Relaxed structures: YNi4Sn

In YNi4Sn, a fraction x of the Ni atoms was replaced by Co. Every composition used one cell of 6 atoms with 4 of these sites, and the atoms and the lattice relaxed.

YNi4Sn (Cmmm), relaxed in rVV10 (VASP):
{"group": "Cmmm", "cell": {"a": 5.075, "b": 8.936, "c": 4.151}, "sites": [["Ni", "4f", 0.25, 0.25, 0.5], ["Ni", "4i", 0, 0.3152, 0], ["Sn", "2c", 0, 0.5, 0.5], ["Y", "2a", 0, 0, 0]]}

YNi4Sn (Cmmm), relaxed in SCAN+rVV10 (VASP):
{"group": "Cmmm", "cell": {"a": 4.971, "b": 8.761, "c": 4.05}, "sites": [["Ni", "4f", 0.25, 0.25, 0.5], ["Ni", "4i", 0, 0.3151, 0], ["Sn", "2c", 0, 0.5, 0.5], ["Y", "2a", 0, 0, 0]]}

YNi4Sn (Cmmm), relaxed in r2SCAN+rVV10 (our DFT code):
{"group": "Cmmm", "cell": {"a": 4.99, "b": 8.783, "c": 4.061}, "sites": [["Ni", "4f", 0.25, 0.25, 0.5], ["Ni", "4i", 0, 0.3149, 0], ["Sn", "2c", 0, 0.5, 0.5], ["Y", "2a", 0, 0, 0]]}

YNi4Sn (Cmmm), relaxed in HSEsol (our DFT code):
{"group": "Cmmm", "cell": {"a": 5.002, "b": 8.611, "c": 4.056}, "sites": [["Ni", "4f", 0.25, 0.25, 0.5], ["Ni", "4i", 0, 0.3205, 0], ["Sn", "2c", 0, 0.5, 0.5], ["Y", "2a", 0, 0, 0]]}

YNi4Sn (Cmmm), relaxed in LDA (CP2K):
{"group": "Cmmm", "cell": {"a": 4.894, "b": 8.725, "c": 4.007}, "sites": [["Ni", "4f", 0.25, 0.25, 0.5], ["Ni", "4i", 0, 0.3114, 0], ["Sn", "2c", 0, 0.5, 0.5], ["Y", "2a", 0, 0, 0]]}

YCoNi3Sn (P2/m), relaxed in PBEsol (our DFT code):
{"group": "P2/m", "cell": {"a": 4.952, "b": 4.041, "c": 5.015, "beta": 118.76}, "sites": [["Co", "1h", 0.5, 0.5, 0.5], ["Ni", "1f", 0, 0.5, 0.5], ["Ni", "2m", 0.3192, 0, 0.6235], ["Sn", "1e", 0.5, 0.5, 0], ["Y", "1a", 0, 0, 0]]}

YCoNi3Sn (P2/m), relaxed in HSE06 (our DFT code) (doubtful: a missing or small moment may come from starting with too little spin, or none):
{"group": "P2/m", "cell": {"a": 4.991, "b": 4.089, "c": 5.015, "beta": 119.29}, "sites": [["Co", "1h", 0.5, 0.5, 0.5], ["Ni", "1e", 0.5, 0.5, 0], ["Ni", "2m", 0.3678, 0, 0.6742], ["Sn", "1f", 0, 0.5, 0.5], ["Y", "1a", 0, 0, 0]]}

YCo2Ni2Sn (Cmmm), spin-polarized, relaxed in PBEsol (our DFT code):
{"group": "Cmmm", "cell": {"a": 4.906, "b": 8.825, "c": 4.069}, "sites": [["Co", "4i", 0, 0.3072, 0], ["Ni", "4f", 0.25, 0.25, 0.5], ["Sn", "2c", 0, 0.5, 0.5], ["Y", "2a", 0, 0, 0]]}

YCo2Ni2Sn (Cmmm), spin-polarized, relaxed in rVV10 (VASP):
{"group": "Cmmm", "cell": {"a": 5.001, "b": 9.008, "c": 4.161}, "sites": [["Co", "4i", 0, 0.3072, 0], ["Ni", "4f", 0.25, 0.25, 0.5], ["Sn", "2c", 0, 0.5, 0.5], ["Y", "2a", 0, 0, 0]]}

YCo2Ni2Sn (Cmmm), spin-polarized, relaxed in SCAN+rVV10 (VASP):
{"group": "Cmmm", "cell": {"a": 4.957, "b": 9.091, "c": 4.075}, "sites": [["Co", "4i", 0, 0.3071, 0], ["Ni", "4f", 0.25, 0.25, 0.5], ["Sn", "2c", 0, 0.5, 0.5], ["Y", "2a", 0, 0, 0]]}

YCo2Ni2Sn (Cmmm), spin-polarized, relaxed in r2SCAN+rVV10 (our DFT code):
{"group": "Cmmm", "cell": {"a": 4.933, "b": 9.12, "c": 4.098}, "sites": [["Co", "4i", 0, 0.3066, 0], ["Ni", "4f", 0.25, 0.25, 0.5], ["Sn", "2c", 0, 0.5, 0.5], ["Y", "2a", 0, 0, 0]]}

YCo2Ni2Sn (Cmmm), spin-polarized, relaxed in HSEsol (our DFT code):
{"group": "Cmmm", "cell": {"a": 4.989, "b": 9.056, "c": 4.109}, "sites": [["Co", "4i", 0, 0.3072, 0], ["Ni", "4f", 0.25, 0.25, 0.5], ["Sn", "2c", 0, 0.5, 0.5], ["Y", "2a", 0, 0, 0]]}

YCo2Ni2Sn (Cmmm), spin-polarized, relaxed in HSE06 (our DFT code):
{"group": "Cmmm", "cell": {"a": 5.057, "b": 9.184, "c": 4.155}, "sites": [["Co", "4i", 0, 0.3067, 0], ["Ni", "4f", 0.25, 0.25, 0.5], ["Sn", "2c", 0, 0.5, 0.5], ["Y", "2a", 0, 0, 0]]}

YCo2Ni2Sn (Cmmm), spin-polarized, relaxed in LDA (CP2K):
{"group": "Cmmm", "cell": {"a": 4.817, "b": 8.765, "c": 4.043}, "sites": [["Co", "4i", 0, 0.3056, 0], ["Ni", "4f", 0.25, 0.25, 0.5], ["Sn", "2c", 0, 0.5, 0.5], ["Y", "2a", 0, 0, 0]]}

YCo3NiSn (P2/m), spin-polarized, relaxed in PBEsol (our DFT code):
{"group": "P2/m", "cell": {"a": 4.926, "b": 4.026, "c": 5.069, "beta": 118.69}, "sites": [["Co", "1h", 0.5, 0.5, 0.5], ["Co", "2m", 0.3135, 0, 0.6088], ["Ni", "1f", 0, 0.5, 0.5], ["Sn", "1e", 0.5, 0.5, 0], ["Y", "1a", 0, 0, 0]]}

YCo3NiSn (P2/m), spin-polarized, relaxed in HSE06 (our DFT code):
{"group": "P2/m", "cell": {"a": 5.026, "b": 4.188, "c": 5.359, "beta": 117.82}, "sites": [["Co", "1f", 0, 0.5, 0.5], ["Co", "2m", 0.306, 0, 0.6159], ["Ni", "1h", 0.5, 0.5, 0.5], ["Sn", "1e", 0.5, 0.5, 0], ["Y", "1a", 0, 0, 0]]}

YCo4Sn (Cmmm), spin-polarized, relaxed in PBEsol (our DFT code):
{"group": "Cmmm", "cell": {"a": 4.89, "b": 9.045, "c": 4.017}, "sites": [["Co", "4f", 0.25, 0.25, 0.5], ["Co", "4i", 0, 0.3, 0], ["Sn", "2c", 0, 0.5, 0.5], ["Y", "2a", 0, 0, 0]]}

YCo4Sn (Cmmm), spin-polarized, relaxed in r2SCAN+rVV10 (our DFT code):
{"group": "Cmmm", "cell": {"a": 4.918, "b": 9.379, "c": 4.063}, "sites": [["Co", "4f", 0.25, 0.25, 0.5], ["Co", "4i", 0, 0.3027, 0], ["Sn", "2c", 0, 0.5, 0.5], ["Y", "2a", 0, 0, 0]]}

YCo4Sn (Cmmm), spin-polarized, relaxed in HSEsol (our DFT code):
{"group": "Cmmm", "cell": {"a": 4.938, "b": 9.404, "c": 4.107}, "sites": [["Co", "4f", 0.25, 0.25, 0.5], ["Co", "4i", 0, 0.305, 0], ["Sn", "2c", 0, 0.5, 0.5], ["Y", "2a", 0, 0, 0]]}

YCo4Sn (Cmmm), spin-polarized, relaxed in HSE06 (our DFT code):
{"group": "Cmmm", "cell": {"a": 4.997, "b": 9.535, "c": 4.183}, "sites": [["Co", "4f", 0.25, 0.25, 0.5], ["Co", "4i", 0, 0.3056, 0], ["Sn", "2c", 0, 0.5, 0.5], ["Y", "2a", 0, 0, 0]]}
